Relaxed structures: Pnma Ir3Si4(100) on Pm-3m RuAl(100)

4 cells of Ir3Si4(100) on 10 of RuAl(100), with [001] along [010]; the film is strained by +2.9% and +0.9% in the plane and −0.8% along its normal. The learned potential PET-MAD placed the film on the substrate, for up to three pairs of terminations. DFT then relaxed up to 6 Å on each side of the interface, with the rest of the substrate held and the rest of the film rigid, and the same atoms of each slab alone.

The interface (40 Al, 48 Ir, 40 Ru and 64 Si atoms), relaxed in r2SCAN+rVV10:
192
Lattice="5.9573 0 0 0 14.8932 0 0 0 43.2" pbc="T T F"
Al 1.49 1.49 7.075
Al 4.469 1.49 7.075
Al 1.49 4.469 7.075
Al 4.469 4.469 7.075
Al 1.49 7.448 7.075
Al 4.469 7.448 7.075
Al 1.49 10.427 7.075
Al 4.469 10.427 7.075
Al 1.49 13.405 7.075
Al 4.469 13.405 7.075
Ru 0.001 2.977 8.341
Ru 2.979 2.977 8.341
Ru 0.001 5.956 8.341
Ru 2.979 5.956 8.341
Ru 0.001 8.934 8.341
Ru 2.979 8.934 8.341
Ru 0.001 11.913 8.341
Ru 2.979 11.913 8.341
Ru 0.001 14.892 8.341
Ru 2.979 14.892 8.341
Al 1.49 1.489 9.899
Al 4.469 1.489 9.899
Al 1.49 4.468 9.899
Al 4.469 4.468 9.899
Al 1.49 7.446 9.899
Al 4.469 7.446 9.899
Al 1.49 10.425 9.899
Al 4.469 10.425 9.899
Al 1.49 13.404 9.899
Al 4.469 13.404 9.899
Ru 0 0 11.348
Ru 2.979 0 11.348
Ru 0 2.978 11.348
Ru 2.979 2.978 11.348
Ru 0 5.957 11.348
Ru 2.979 5.957 11.348
Ru 0 8.936 11.348
Ru 2.979 8.936 11.348
Ru 0 11.914 11.348
Ru 2.979 11.914 11.348
Al 1.501 1.484 12.844
Al 4.472 4.432 12.826
Al 1.492 4.45 12.834
Al 1.482 7.441 12.806
Al 4.473 7.442 12.801
Al 1.487 10.442 12.826
Al 4.47 10.457 12.816
Al 1.496 13.414 12.847
Al 4.475 1.482 12.852
Al 4.475 13.42 12.853
Ru 5.936 5.947 14.303
Ru 3 5.955 14.286
Ru 2.992 8.936 14.274
Ru 5.929 8.942 14.291
Ru 0.014 11.919 14.342
Ru 2.98 11.92 14.334
Ru 0.032 0.013 14.365
Ru 2.985 0.007 14.378
Ru 0.028 2.966 14.358
Ru 2.984 2.969 14.351
Al 1.47 7.46 15.597
Al 1.503 10.37 15.743
Al 4.446 10.384 15.744
Al 4.489 1.492 15.822
Al 1.519 4.502 15.772
Al 4.463 4.497 15.765
Al 4.442 7.464 15.79
Al 1.499 13.4 15.846
Al 4.497 13.403 15.792
Al 1.526 1.498 15.895
Ru 0.013 3.134 17.337
Ru 0.083 6.125 17.286
Ru 2.851 6.063 17.289
Ru 2.792 8.823 17.302
Ru 0.008 11.723 17.314
Ru 2.964 11.884 17.307
Ru 2.996 3.029 17.379
Ru 0.052 8.785 17.37
Ru 0.017 14.869 17.356
Ru 3.02 14.869 17.483
Si 4.488 4.781 18.336
Si 4.347 10.177 18.291
Si 4.652 13.218 18.442
Si 4.663 1.602 18.461
Si 1.663 7.373 18.949
Si 1.602 11.14 19.106
Si 1.546 3.554 19.176
Si 1.508 14.814 19.243
Ir 5.333 7.34 19.794
Ir 2.888 1.738 20.028
Ir 2.875 5.48 20.004
Ir 2.895 9.221 20.021
Ir 2.9 12.985 20.017
Ir 5.299 3.546 20.149
Ir 5.365 11.126 20.13
Ir 5.275 14.816 20.16
Si 0.579 5.527 20.843
Si 0.603 9.155 20.843
Si 0.646 1.744 21.004
Si 0.646 12.969 20.98
Si 3.549 7.34 21.572
Si 3.463 3.64 21.705
Si 3.487 11.058 21.687
Si 3.491 14.794 21.745
Ir 2.217 5.529 22.736
Ir 5.79 7.343 22.731
Ir 2.223 9.162 22.746
Ir 2.254 1.766 22.778
Ir 5.815 11.065 22.845
Ir 2.252 12.922 22.767
Ir 5.814 3.625 22.851
Ir 5.829 14.788 22.861
Si 4.54 1.765 23.347
Si 4.506 5.492 23.31
Si 4.51 9.198 23.308
Si 4.537 12.921 23.343
Si 1.735 3.623 24.331
Si 1.735 7.346 24.331
Si 1.735 11.069 24.331
Si 1.735 14.793 24.331
Si 5.009 3.62 25.123
Si 5.009 7.344 25.123
Si 5.009 11.067 25.123
Si 5.009 14.79 25.123
Ir 3.393 1.757 25.451
Ir 3.393 5.481 25.451
Ir 3.393 9.204 25.451
Ir 3.393 12.927 25.451
Ir 1.011 3.628 26.632
Ir 1.011 7.351 26.632
Ir 1.011 11.074 26.632
Ir 1.011 14.798 26.632
Si 5.348 1.768 26.962
Si 5.348 5.491 26.962
Si 5.348 9.214 26.962
Si 5.348 12.937 26.962
Si 2.661 1.779 27.754
Si 2.661 5.502 27.754
Si 2.661 9.225 27.754
Si 2.661 12.949 27.754
Si 5.836 3.658 28.74
Si 5.836 7.381 28.74
Si 5.836 11.104 28.74
Si 5.836 14.828 28.74
Ir 4.542 1.803 29.286
Ir 2.173 3.627 29.34
Ir 4.542 5.526 29.286
Ir 2.173 7.35 29.34
Ir 4.542 9.25 29.286
Ir 2.173 11.073 29.34
Ir 4.542 12.973 29.286
Ir 2.173 14.797 29.34
Si 0.884 1.777 30.357
Si 0.884 5.5 30.357
Si 0.884 9.223 30.357
Si 0.884 12.947 30.357
Si 3.862 3.633 31.083
Si 3.862 7.356 31.083
Si 3.862 11.079 31.083
Si 3.862 14.803 31.083
Ir 5.157 1.77 32.089
Ir 1.548 3.631 32.136
Ir 5.157 5.493 32.089
Ir 1.548 7.354 32.136
Ir 5.157 9.217 32.089
Ir 1.548 11.078 32.136
Ir 5.157 12.94 32.089
Ir 1.548 14.801 32.136
Si 2.857 1.771 32.692
Si 2.857 5.494 32.692
Si 2.857 9.217 32.692
Si 2.857 12.94 32.692
Si 5.58 3.635 33.685
Si 5.58 7.358 33.685
Si 5.58 11.081 33.685
Si 5.58 14.805 33.685
Si 2.383 3.635 34.461
Si 2.383 7.358 34.461
Si 2.383 11.081 34.461
Si 2.383 14.804 34.461
Ir 3.86 1.772 34.791
Ir 3.86 5.495 34.791
Ir 3.86 9.219 34.791
Ir 3.86 12.942 34.791
Ir 0.486 3.638 35.832
Ir 0.486 7.361 35.832
Ir 0.486 11.085 35.832
Ir 0.486 14.808 35.832
Si 1.862 1.777 36.164
Si 1.862 5.5 36.164
Si 1.862 9.224 36.164
Si 1.862 12.947 36.164

The strained slab of Pnma Ir3Si4(100) alone (48 Ir and 64 Si atoms), relaxed in r2SCAN+rVV10:
112
Lattice="5.9573 0 0 0 14.8932 0 0 0 30.72" pbc="T T F"
Si 4.762 1.769 6.585
Si 4.762 5.492 6.585
Si 4.762 9.215 6.585
Si 4.762 12.938 6.585
Si 1.629 3.628 7.378
Si 1.628 7.352 7.378
Si 1.628 11.075 7.378
Si 1.628 14.798 7.378
Ir 2.884 1.766 8.022
Ir 5.27 3.63 7.965
Ir 2.884 5.49 8.022
Ir 5.27 7.353 7.964
Ir 2.884 9.213 8.022
Ir 5.27 11.076 7.964
Ir 2.884 12.936 8.022
Ir 5.27 14.8 7.964
Si 0.599 1.768 8.985
Si 0.599 5.491 8.985
Si 0.599 9.214 8.985
Si 0.599 12.938 8.985
Si 3.521 3.629 9.711
Si 3.521 7.353 9.711
Si 3.52 11.076 9.711
Si 3.521 14.799 9.711
Ir 2.221 1.768 10.777
Ir 5.813 3.629 10.797
Ir 2.221 5.492 10.777
Ir 5.813 7.352 10.797
Ir 2.221 9.215 10.777
Ir 5.813 11.075 10.797
Ir 2.221 12.938 10.777
Ir 5.813 14.799 10.797
Si 4.518 1.767 11.333
Si 4.518 5.49 11.333
Si 4.518 9.214 11.333
Si 4.518 12.937 11.333
Si 1.751 3.63 12.333
Si 1.751 7.353 12.333
Si 1.751 11.077 12.333
Si 1.751 14.8 12.333
Si 5.025 3.628 13.125
Si 5.025 7.351 13.125
Si 5.025 11.074 13.125
Si 5.025 14.798 13.125
Ir 3.409 1.765 13.453
Ir 3.409 5.488 13.453
Ir 3.409 9.211 13.453
Ir 3.409 12.935 13.453
Ir 1.027 3.635 14.634
Ir 1.027 7.358 14.634
Ir 1.027 11.082 14.634
Ir 1.027 14.805 14.634
Si 5.364 1.775 14.964
Si 5.364 5.498 14.964
Si 5.364 9.221 14.964
Si 5.364 12.945 14.964
Si 2.677 1.786 15.756
Si 2.677 5.509 15.756
Si 2.677 9.233 15.756
Si 2.677 12.956 15.756
Si 5.851 3.665 16.742
Si 5.851 7.388 16.742
Si 5.851 11.112 16.742
Si 5.851 14.835 16.742
Ir 4.558 1.81 17.288
Ir 2.189 3.634 17.342
Ir 4.558 5.534 17.288
Ir 2.189 7.357 17.342
Ir 4.558 9.257 17.288
Ir 2.189 11.081 17.342
Ir 4.558 12.98 17.288
Ir 2.189 14.804 17.342
Si 0.899 1.784 18.358
Si 0.899 5.508 18.358
Si 0.899 9.231 18.358
Si 0.899 12.954 18.358
Si 3.877 3.64 19.085
Si 3.877 7.363 19.085
Si 3.877 11.087 19.085
Si 3.877 14.81 19.085
Ir 5.173 1.777 20.091
Ir 1.564 3.638 20.138
Ir 5.173 5.501 20.091
Ir 1.564 7.362 20.138
Ir 5.173 9.224 20.091
Ir 1.564 11.085 20.138
Ir 5.173 12.947 20.091
Ir 1.564 14.808 20.138
Si 2.872 1.778 20.694
Si 2.872 5.501 20.694
Si 2.872 9.224 20.694
Si 2.872 12.948 20.694
Si 5.596 3.642 21.687
Si 5.596 7.365 21.687
Si 5.596 11.089 21.687
Si 5.596 14.812 21.687
Si 2.398 3.642 22.463
Si 2.398 7.365 22.463
Si 2.398 11.088 22.463
Si 2.398 14.812 22.463
Ir 3.876 1.779 22.793
Ir 3.876 5.503 22.793
Ir 3.876 9.226 22.793
Ir 3.876 12.949 22.793
Ir 0.502 3.645 23.834
Ir 0.502 7.369 23.834
Ir 0.502 11.092 23.834
Ir 0.502 14.815 23.834
Si 1.878 1.784 24.166
Si 1.878 5.508 24.166
Si 1.878 9.231 24.166
Si 1.878 12.954 24.166

The interface (40 Al, 48 Ir, 40 Ru and 64 Si atoms), relaxed in r2SCAN+rVV10:
192
Lattice="5.9573 0 0 0 14.8932 0 0 0 43.2" pbc="T T F"
Al 1.49 1.49 7.014
Al 4.469 1.49 7.014
Al 1.49 4.469 7.014
Al 4.469 4.469 7.014
Al 1.49 7.448 7.014
Al 4.469 7.448 7.014
Al 1.49 10.427 7.014
Al 4.469 10.427 7.014
Al 1.49 13.405 7.014
Al 4.469 13.405 7.014
Ru 0.001 2.977 8.28
Ru 2.979 2.977 8.28
Ru 0.001 5.956 8.28
Ru 2.979 5.956 8.28
Ru 0.001 8.934 8.28
Ru 2.979 8.934 8.28
Ru 0.001 11.913 8.28
Ru 2.979 11.913 8.28
Ru 0.001 14.892 8.28
Ru 2.979 14.892 8.28
Al 1.49 1.489 9.838
Al 4.469 1.489 9.838
Al 1.49 4.468 9.838
Al 4.469 4.468 9.838
Al 1.49 7.446 9.838
Al 4.469 7.446 9.838
Al 1.49 10.425 9.838
Al 4.469 10.425 9.838
Al 1.49 13.404 9.838
Al 4.469 13.404 9.838
Ru 0 0 11.287
Ru 2.979 0 11.287
Ru 0 2.978 11.287
Ru 2.979 2.978 11.287
Ru 0 5.957 11.287
Ru 2.979 5.957 11.287
Ru 0 8.936 11.287
Ru 2.979 8.936 11.287
Ru 0 11.914 11.287
Ru 2.979 11.914 11.287
Al 1.466 4.455 12.736
Al 4.471 4.461 12.74
Al 1.466 7.459 12.736
Al 4.471 7.453 12.74
Al 4.475 1.441 12.76
Al 1.495 1.463 12.773
Al 1.495 10.451 12.773
Al 4.475 10.473 12.76
Al 1.502 13.404 12.802
Al 4.49 13.404 12.804
Ru 5.926 2.944 14.236
Ru 3.008 2.951 14.231
Ru 2.949 5.957 14.182
Ru 5.893 5.957 14.241
Ru 3.007 8.963 14.231
Ru 5.926 8.97 14.237
Ru 0.046 0.003 14.335
Ru 0.046 11.912 14.335
Ru 3.003 11.921 14.341
Ru 3.003 14.886 14.34
Al 1.461 4.415 15.472
Al 1.462 7.499 15.474
Al 4.369 4.525 15.703
Al 4.368 7.389 15.703
Al 1.557 1.531 15.768
Al 4.474 1.535 15.758
Al 1.557 10.383 15.768
Al 4.474 10.379 15.758
Al 4.517 13.404 15.764
Al 1.561 13.404 15.867
Ru 0.101 3.194 17.137
Ru 2.392 5.956 17.067
Ru 0.101 8.72 17.137
Ru 0.101 0.112 17.315
Ru 2.899 3.176 17.342
Ru 2.9 8.738 17.344
Ru 0.101 11.803 17.315
Ru 5.835 5.958 17.372
Ru 2.982 0.111 17.582
Ru 2.982 11.805 17.582
Si 4.568 1.92 18.287
Si 4.569 9.996 18.287
Si 4.589 13.405 18.282
Si 3.793 5.959 18.79
Ir 1.219 2.143 19.414
Ir 1.22 9.774 19.414
Ir 4.988 4.106 19.505
Ir 4.989 7.81 19.505
Ir 1.232 13.406 19.463
Ir 1.393 5.96 19.594
Ir 4.998 0.294 19.816
Si 2.607 3.966 19.825
Si 2.608 7.953 19.826
Ir 4.998 11.623 19.817
Si 2.59 0.339 19.979
Si 2.59 11.579 19.979
Si 5.382 2.275 21.085
Si 5.41 5.957 21.07
Si 5.383 9.642 21.085
Si 5.399 13.405 21.259
Si 2.066 2.213 21.751
Si 2.191 5.96 21.819
Si 2.067 9.706 21.751
Si 2.076 13.407 21.802
Ir 3.614 0.371 22.244
Ir 3.694 4.029 22.16
Ir 3.695 7.894 22.16
Ir 3.613 11.553 22.245
Ir 0.141 2.272 23.363
Ir 0.161 5.959 23.364
Ir 0.141 9.643 23.363
Ir 0.111 13.406 23.439
Si 1.73 0.387 23.71
Si 1.776 4.093 23.665
Si 1.776 7.819 23.665
Si 1.728 11.526 23.71
Si 4.421 0.386 24.491
Si 4.421 4.109 24.491
Si 4.421 7.833 24.491
Si 4.421 11.556 24.491
Si 1.25 2.227 25.478
Si 1.25 5.95 25.478
Si 1.25 9.673 25.478
Si 1.25 13.397 25.478
Ir 2.546 0.357 26.024
Ir 2.546 4.08 26.024
Ir 2.546 7.803 26.024
Ir 2.546 11.527 26.024
Ir 4.916 2.265 26.078
Ir 4.916 5.988 26.078
Ir 4.916 9.712 26.078
Ir 4.916 13.435 26.078
Si 0.244 0.389 27.096
Si 0.244 4.112 27.096
Si 0.244 7.836 27.096
Si 0.244 11.559 27.096
Si 3.222 2.254 27.818
Si 3.222 5.977 27.818
Si 3.222 9.7 27.818
Si 3.222 13.424 27.818
Ir 1.931 0.414 28.839
Ir 1.931 4.137 28.839
Ir 1.931 7.86 28.839
Ir 1.931 11.584 28.839
Ir 5.523 2.221 28.889
Ir 5.523 5.944 28.889
Ir 5.523 9.668 28.889
Ir 5.523 13.391 28.889
Si 4.227 0.366 29.435
Si 4.227 4.089 29.435
Si 4.227 7.812 29.435
Si 4.227 11.536 29.435
Si 1.44 2.255 30.424
Si 1.44 5.979 30.424
Si 1.44 9.702 30.424
Si 1.44 13.425 30.424
Si 4.714 2.253 31.216
Si 4.714 5.976 31.216
Si 4.714 9.7 31.216
Si 4.714 13.423 31.216
Ir 3.099 0.394 31.543
Ir 3.099 4.117 31.543
Ir 3.099 7.84 31.543
Ir 3.099 11.563 31.543
Ir 0.661 2.26 32.713
Ir 0.661 5.983 32.713
Ir 0.661 9.707 32.713
Ir 0.661 13.43 32.713
Si 5.05 0.396 33.084
Si 5.05 4.12 33.084
Si 5.05 7.843 33.084
Si 5.05 11.566 33.084
Si 2.354 0.401 33.822
Si 2.354 4.124 33.822
Si 2.354 7.847 33.822
Si 2.354 11.57 33.822
Si 5.512 2.258 34.939
Si 5.512 5.981 34.939
Si 5.512 9.705 34.939
Si 5.512 13.428 34.939
Ir 4.247 0.397 35.342
Ir 1.903 2.259 35.328
Ir 4.247 4.12 35.342
Ir 1.903 5.982 35.328
Ir 4.247 7.844 35.342
Ir 1.903 9.705 35.328
Ir 4.247 11.567 35.342
Ir 1.903 13.429 35.328
Si 0.713 0.398 36.225
Si 0.713 4.121 36.225
Si 0.713 7.844 36.225
Si 0.713 11.568 36.225

The strained slab of Pnma Ir3Si4(100) alone (48 Ir and 64 Si atoms), relaxed in r2SCAN+rVV10:
112
Lattice="5.9573 0 0 0 14.8932 0 0 0 32" pbc="T T F"
Si 4.957 13.404 7.044
Si 4.934 2.385 7.166
Si 4.933 9.53 7.167
Si 3.405 5.957 7.288
Ir 4.769 0.399 8.25
Ir 4.769 11.515 8.25
Ir 4.854 4.36 8.261
Ir 4.855 7.554 8.261
Ir 1.136 2.261 8.413
Ir 1.282 5.957 8.367
Ir 1.136 9.654 8.413
Ir 1.108 13.404 8.426
Si 2.483 0.371 8.594
Si 2.563 4.027 8.643
Si 2.563 7.887 8.643
Si 2.484 11.543 8.594
Si 5.248 2.293 9.852
Si 5.383 5.957 9.942
Si 5.248 9.621 9.852
Si 5.238 13.404 9.892
Si 2.149 13.403 10.549
Si 2.132 2.217 10.558
Si 2.16 5.957 10.559
Si 2.132 9.696 10.558
Ir 3.751 0.392 10.921
Ir 3.747 4.103 10.921
Ir 3.747 7.813 10.921
Ir 3.751 11.525 10.921
Ir 0.186 2.246 12.095
Ir 0.179 5.956 12.131
Ir 0.186 9.664 12.095
Ir 0.192 13.402 12.102
Si 1.798 0.366 12.405
Si 1.796 4.085 12.411
Si 1.796 7.821 12.411
Si 1.798 11.539 12.405
Si 4.462 0.382 13.211
Si 4.462 4.106 13.211
Si 4.462 7.829 13.211
Si 4.462 11.552 13.211
Si 1.292 2.223 14.199
Si 1.292 5.946 14.199
Si 1.292 9.669 14.199
Si 1.292 13.393 14.199
Ir 2.587 0.353 14.745
Ir 2.587 4.076 14.745
Ir 2.587 7.799 14.745
Ir 2.587 11.523 14.745
Ir 4.957 2.261 14.799
Ir 4.957 5.984 14.799
Ir 4.957 9.708 14.799
Ir 4.957 13.431 14.799
Si 0.285 0.385 15.817
Si 0.285 4.108 15.817
Si 0.285 7.832 15.817
Si 0.285 11.555 15.817
Si 3.263 2.25 16.539
Si 3.263 5.973 16.539
Si 3.263 9.696 16.539
Si 3.263 13.42 16.539
Ir 1.972 0.41 17.56
Ir 5.564 2.217 17.61
Ir 1.972 4.133 17.56
Ir 5.564 5.94 17.61
Ir 1.972 7.856 17.56
Ir 5.564 9.664 17.61
Ir 1.972 11.58 17.56
Ir 5.564 13.387 17.61
Si 4.269 0.362 18.156
Si 4.269 4.085 18.156
Si 4.269 7.808 18.156
Si 4.269 11.532 18.156
Si 1.481 2.251 19.145
Si 1.481 5.975 19.145
Si 1.481 9.698 19.145
Si 1.481 13.421 19.145
Si 4.755 2.249 19.937
Si 4.755 5.972 19.937
Si 4.755 9.696 19.937
Si 4.755 13.419 19.937
Ir 3.14 0.39 20.264
Ir 3.14 4.113 20.264
Ir 3.14 7.836 20.264
Ir 3.14 11.56 20.264
Ir 0.702 2.256 21.434
Ir 0.702 5.979 21.434
Ir 0.702 9.703 21.434
Ir 0.702 13.426 21.434
Si 5.092 0.392 21.805
Si 5.092 4.116 21.805
Si 5.092 7.839 21.805
Si 5.092 11.562 21.805
Si 2.395 0.397 22.543
Si 2.395 4.12 22.543
Si 2.395 7.843 22.543
Si 2.395 11.566 22.543
Si 5.553 2.254 23.66
Si 5.553 5.977 23.66
Si 5.553 9.7 23.66
Si 5.553 13.424 23.66
Ir 1.944 2.255 24.049
Ir 1.944 5.978 24.049
Ir 1.944 9.701 24.049
Ir 1.944 13.425 24.049
Ir 4.288 0.393 24.063
Ir 4.288 4.117 24.063
Ir 4.288 7.84 24.063
Ir 4.288 11.563 24.063
Si 0.754 0.394 24.946
Si 0.754 4.117 24.946
Si 0.754 7.84 24.946
Si 0.754 11.563 24.946

The interface (40 Al, 48 Ir, 40 Ru and 64 Si atoms), relaxed in r2SCAN+rVV10:
192
Lattice="5.9573 0 0 0 14.8932 0 0 0 43.2" pbc="T T F"
Al 1.49 1.49 6.924
Al 4.469 1.49 6.924
Al 1.49 4.469 6.924
Al 4.469 4.469 6.924
Al 1.49 7.448 6.924
Al 4.469 7.448 6.924
Al 1.49 10.427 6.924
Al 4.469 10.427 6.924
Al 1.49 13.405 6.924
Al 4.469 13.405 6.924
Ru 0.001 2.977 8.19
Ru 2.979 2.977 8.19
Ru 0.001 5.956 8.19
Ru 2.979 5.956 8.19
Ru 0.001 8.934 8.19
Ru 2.979 8.934 8.19
Ru 0.001 11.913 8.19
Ru 2.979 11.913 8.19
Ru 0.001 14.892 8.19
Ru 2.979 14.892 8.19
Al 1.49 1.489 9.748
Al 4.469 1.489 9.748
Al 1.49 4.468 9.748
Al 4.469 4.468 9.748
Al 1.49 7.446 9.748
Al 4.469 7.446 9.748
Al 1.49 10.425 9.748
Al 4.469 10.425 9.748
Al 1.49 13.404 9.748
Al 4.469 13.404 9.748
Ru 0 0 11.197
Ru 2.979 0 11.197
Ru 0 2.978 11.197
Ru 2.979 2.978 11.197
Ru 0 5.957 11.197
Ru 2.979 5.957 11.197
Ru 0 8.936 11.197
Ru 2.979 8.936 11.197
Ru 0 11.914 11.197
Ru 2.979 11.914 11.197
Al 1.499 1.486 12.664
Al 4.464 1.483 12.674
Al 1.5 4.476 12.675
Al 4.454 4.457 12.672
Al 1.49 7.446 12.692
Al 4.455 7.446 12.681
Al 1.5 10.416 12.675
Al 4.454 10.435 12.672
Al 1.499 13.406 12.664
Al 4.464 13.409 12.674
Ru 0.028 -0.001 14.163
Ru 2.968 -0.001 14.185
Ru 0.015 2.978 14.152
Ru 2.966 2.958 14.187
Ru 2.983 5.939 14.195
Ru 5.932 5.935 14.167
Ru 2.983 8.953 14.195
Ru 5.932 8.956 14.167
Ru 0.015 11.914 14.152
Ru 2.966 11.934 14.187
Al 4.606 1.521 15.599
Al 1.425 4.489 15.613
Al 1.4 7.446 15.56
Al 4.526 7.446 15.625
Al 1.425 10.403 15.613
Al 4.605 13.37 15.599
Al 1.412 1.501 15.691
Al 4.516 4.404 15.651
Al 4.516 10.488 15.651
Al 1.412 13.39 15.691
Ru 3.16 -0.001 16.864
Ru 3.003 2.947 17.054
Ru 2.994 5.99 17.066
Ru 2.995 8.901 17.067
Ru 3.003 11.944 17.054
Ru 5.853 5.92 17.284
Ru 5.853 8.971 17.283
Ru 5.844 2.953 17.374
Ru 5.844 11.938 17.374
Ru 0.016 14.891 17.374
Si 1.539 7.446 18.141
Si 1.583 4.389 18.201
Si 1.583 10.502 18.201
Si 2.178 14.891 18.803
Ir 4.191 1.503 18.942
Ir 4.19 13.387 18.942
Ir 4.051 4.547 18.977
Ir 4.052 10.345 18.978
Ir 0.418 3.637 20.139
Ir 0.417 11.251 20.139
Ir 0.523 7.442 20.165
Ir 0.369 14.89 20.159
Si 2.179 1.946 20.37
Si 2.209 5.498 20.367
Si 2.208 9.391 20.367
Si 2.178 12.944 20.37
Si 4.828 5.527 21.044
Si 4.829 9.359 21.043
Si 4.817 1.835 21.194
Si 4.817 13.053 21.194
Si 1.674 7.445 22.143
Si 1.646 14.892 22.134
Si 1.644 3.716 22.154
Si 1.644 11.174 22.154
Ir 2.952 1.859 22.732
Ir 2.97 5.58 22.698
Ir 2.97 9.31 22.698
Ir 2.952 13.031 22.732
Ir 5.322 -0.001 22.82
Ir 5.326 3.721 22.805
Ir 5.321 7.447 22.784
Ir 5.326 11.17 22.805
Si 0.649 1.862 23.777
Si 0.646 5.599 23.753
Si 0.646 9.294 23.753
Si 0.648 13.029 23.777
Si 3.618 0.001 24.508
Si 3.618 3.724 24.508
Si 3.618 7.447 24.508
Si 3.618 11.171 24.508
Ir 2.326 1.884 25.529
Ir 2.326 5.607 25.529
Ir 2.326 9.331 25.529
Ir 2.326 13.054 25.529
Ir 5.919 3.691 25.579
Ir 5.919 7.414 25.579
Ir 5.919 11.138 25.579
Ir 5.919 14.861 25.579
Si 4.623 1.836 26.125
Si 4.623 5.559 26.125
Si 4.623 9.283 26.125
Si 4.623 13.006 26.125
Si 1.835 0.002 27.114
Si 1.835 3.726 27.114
Si 1.835 7.449 27.114
Si 1.835 11.172 27.114
Si 5.109 0 27.906
Si 5.109 3.723 27.906
Si 5.109 7.447 27.906
Si 5.109 11.17 27.906
Ir 3.494 1.86 28.234
Ir 3.494 5.583 28.234
Ir 3.494 9.307 28.234
Ir 3.494 13.03 28.234
Ir 1.111 0.007 29.415
Ir 1.111 3.731 29.415
Ir 1.111 7.454 29.415
Ir 1.111 11.177 29.415
Si 5.449 1.87 29.745
Si 5.449 5.594 29.745
Si 5.449 9.317 29.745
Si 5.449 13.04 29.745
Si 2.761 1.882 30.538
Si 2.761 5.605 30.538
Si 2.761 9.328 30.538
Si 2.761 13.052 30.538
Si 5.94 0.016 31.534
Si 5.94 3.739 31.534
Si 5.94 7.462 31.534
Si 5.94 11.186 31.534
Ir 2.287 0.02 32.083
Ir 4.646 1.879 32.077
Ir 2.287 3.743 32.083
Ir 4.646 5.602 32.077
Ir 2.287 7.466 32.083
Ir 4.646 9.325 32.077
Ir 2.287 11.19 32.083
Ir 4.646 13.049 32.077
Si 0.992 1.878 33.151
Si 0.992 5.601 33.151
Si 0.992 9.324 33.151
Si 0.992 13.048 33.151
Si 3.918 0.013 33.883
Si 3.918 3.736 33.883
Si 3.918 7.459 33.883
Si 3.918 11.183 33.883
Ir 1.617 0.009 34.845
Ir 1.617 3.732 34.845
Ir 1.617 7.455 34.845
Ir 1.617 11.179 34.845
Ir 5.2 1.872 34.905
Ir 5.2 5.596 34.905
Ir 5.2 9.319 34.905
Ir 5.2 13.042 34.905
Si 2.885 1.873 35.48
Si 2.885 5.596 35.48
Si 2.885 9.32 35.48
Si 2.885 13.043 35.48
Si 5.74 0.013 36.31
Si 5.74 3.736 36.31
Si 5.74 7.459 36.31
Si 5.74 11.183 36.31

The strained slab of Pnma Ir3Si4(100) alone (48 Ir and 64 Si atoms), relaxed in r2SCAN+rVV10:
112
Lattice="5.9573 0 0 0 14.8932 0 0 0 30.72" pbc="T T F"
Si 2.353 3.712 6.429
Si 2.353 11.158 6.429
Si 3.02 7.435 6.752
Si 3.019 14.882 6.752
Ir 4.023 2.124 6.938
Ir 4.023 5.299 6.939
Ir 4.023 9.571 6.938
Ir 4.023 12.746 6.939
Ir 0.525 3.712 7.975
Ir 0.844 7.435 7.951
Ir 0.525 11.158 7.975
Ir 0.843 14.882 7.951
Si 2.15 1.917 8.294
Si 2.15 5.506 8.294
Si 2.15 9.363 8.294
Si 2.15 12.953 8.294
Si 4.881 1.852 9.073
Si 4.88 5.567 9.074
Si 4.881 9.299 9.073
Si 4.88 13.013 9.074
Si 1.628 3.711 10.056
Si 1.671 7.434 10.072
Si 1.628 11.157 10.056
Si 1.671 14.881 10.071
Ir 2.953 1.861 10.626
Ir 2.952 5.56 10.627
Ir 5.314 7.435 10.648
Ir 2.953 9.308 10.626
Ir 2.952 13.007 10.627
Ir 5.314 14.881 10.648
Ir 5.316 3.71 10.701
Ir 5.315 11.157 10.701
Si 0.651 1.849 11.672
Si 0.65 5.573 11.673
Si 0.651 9.296 11.672
Si 0.65 13.019 11.673
Si 3.62 3.712 12.411
Si 3.62 7.435 12.411
Si 3.62 11.159 12.411
Si 3.62 14.882 12.411
Ir 2.329 1.872 13.431
Ir 2.329 5.595 13.431
Ir 2.329 9.319 13.431
Ir 2.329 13.042 13.431
Ir 5.921 3.679 13.482
Ir 5.921 7.402 13.482
Ir 5.921 11.126 13.482
Ir 5.921 14.849 13.482
Si 4.625 1.824 14.027
Si 4.625 5.547 14.027
Si 4.625 9.271 14.027
Si 4.625 12.994 14.027
Si 1.838 3.714 15.017
Si 1.838 7.437 15.017
Si 1.838 11.16 15.017
Si 1.838 14.884 15.017
Si 5.112 3.711 15.809
Si 5.112 7.434 15.809
Si 5.112 11.158 15.809
Si 5.112 14.881 15.809
Ir 3.496 1.848 16.137
Ir 3.496 5.572 16.137
Ir 3.496 9.295 16.137
Ir 3.496 13.018 16.137
Ir 1.114 3.719 17.318
Ir 1.114 7.442 17.318
Ir 1.114 11.165 17.318
Ir 1.114 14.889 17.318
Si 5.451 1.858 17.648
Si 5.451 5.582 17.648
Si 5.451 9.305 17.648
Si 5.451 13.028 17.648
Si 2.764 1.87 18.44
Si 2.764 5.593 18.44
Si 2.764 9.316 18.44
Si 2.764 13.04 18.44
Si 5.942 0.004 19.437
Si 5.942 3.727 19.437
Si 5.942 7.45 19.437
Si 5.942 11.174 19.437
Ir 2.29 0.008 19.985
Ir 4.649 1.867 19.98
Ir 2.29 3.731 19.985
Ir 4.649 5.59 19.98
Ir 2.29 7.454 19.985
Ir 4.649 9.313 19.98
Ir 2.29 11.178 19.985
Ir 4.649 13.037 19.98
Si 0.994 1.866 21.054
Si 0.994 5.589 21.054
Si 0.994 9.312 21.054
Si 0.994 13.036 21.054
Si 3.921 0.001 21.786
Si 3.921 3.724 21.786
Si 3.921 7.447 21.786
Si 3.921 11.171 21.786
Ir 1.619 3.72 22.748
Ir 1.619 7.443 22.748
Ir 1.619 11.167 22.748
Ir 1.619 14.89 22.748
Ir 5.202 1.86 22.808
Ir 5.202 5.583 22.808
Ir 5.202 9.307 22.808
Ir 5.202 13.03 22.808
Si 2.887 1.861 23.383
Si 2.887 5.585 23.383
Si 2.887 9.308 23.383
Si 2.887 13.031 23.383
Si 5.743 0.001 24.212
Si 5.743 3.724 24.212
Si 5.743 7.447 24.212
Si 5.743 11.171 24.212
